Relaxed structures: InAs/In0.375Al0.625As on In0.5Al0.5As(001)

Each layer is strained to the substrate's lattice, and an alloy is one quasirandom cell.

A superlattice of the two layers (Al15As48In33), relaxed in r2SCAN:
96
Lattice="8.3099 0 0 0 8.3099 0 0 0 36.2343" pbc="T T T"
In 0 4.208 0.797
In 4.155 4.212 0.847
In 0 8.254 0.796
In 4.155 8.253 0.801
As 2.063 4.184 2.399
As 6.247 4.184 2.399
As 2.076 8.28 2.383
As 6.234 8.28 2.383
In 2.074 2.073 3.942
In 6.236 2.073 3.942
In 2.073 6.237 4
In 6.237 6.237 4
As 0 2.076 5.535
As 4.155 2.077 5.53
As 0 6.235 5.577
As 4.155 6.233 5.569
In 0 0.011 7.136
In 4.155 0.01 7.132
In 0 4.144 7.135
In 4.155 4.145 7.133
As 2.077 0.003 8.713
As 6.233 0.003 8.713
As 2.077 4.153 8.717
As 6.233 4.153 8.717
In 2.074 2.075 10.295
In 6.236 2.075 10.295
In 2.074 6.235 10.297
In 6.236 6.235 10.297
As 0 2.075 11.879
As 4.155 2.066 11.865
As 0 6.236 11.89
As 4.155 6.243 11.877
In 4.155 4.146 13.428
In 0 0.009 13.473
In 4.155 0.008 13.469
In 0 4.148 13.464
As 2.096 4.136 15.022
As 6.214 4.136 15.022
As 2.079 0.019 15.057
As 6.231 0.019 15.057
In 2.1 6.218 16.584
In 6.21 6.218 16.584
In 2.1 2.093 16.652
In 6.21 2.093 16.652
As 0 6.138 18.122
As 0 2.169 18.216
As 4.155 6.236 18.204
As 4.155 2.073 18.298
Al 0 4.195 19.594
Al 4.155 4.194 19.59
In 0 8.27 19.638
Al 4.155 8.269 19.606
As 2.081 4.263 20.951
As 6.229 4.263 20.951
As 2.197 8.205 21.079
As 6.112 8.205 21.079
In 2.118 2.116 22.473
In 6.192 2.116 22.473
Al 2.111 6.195 22.488
Al 6.198 6.195 22.488
As 0 6.225 23.8
As 4.155 6.112 23.918
As 0 2.072 23.97
As 4.155 2.18 24.092
In 0 4.191 25.47
Al 4.155 4.185 25.47
In 0 8.262 25.468
In 4.155 8.264 25.468
As 2.188 4.168 26.946
As 6.122 4.168 26.946
As 2.078 8.303 27.062
As 6.232 8.303 27.062
Al 2.111 6.202 28.343
Al 6.199 6.202 28.343
Al 2.111 2.114 28.351
Al 6.199 2.114 28.351
As 0 6.112 29.616
As 0 2.195 29.665
As 4.155 6.231 29.74
As 4.155 2.082 29.787
Al 0 4.185 31.123
Al 4.155 4.186 31.136
In 0 8.283 31.09
Al 4.155 8.282 31.133
As 2.075 4.253 32.49
As 6.235 4.253 32.49
As 2.169 8.217 32.568
As 6.141 8.217 32.568
In 2.094 2.1 34.004
In 6.215 2.1 34.004
Al 2.092 6.216 33.991
Al 6.218 6.216 33.991
As 0 6.231 35.339
As 4.155 6.208 35.373
As 0 2.077 35.541
As 4.155 2.097 35.581
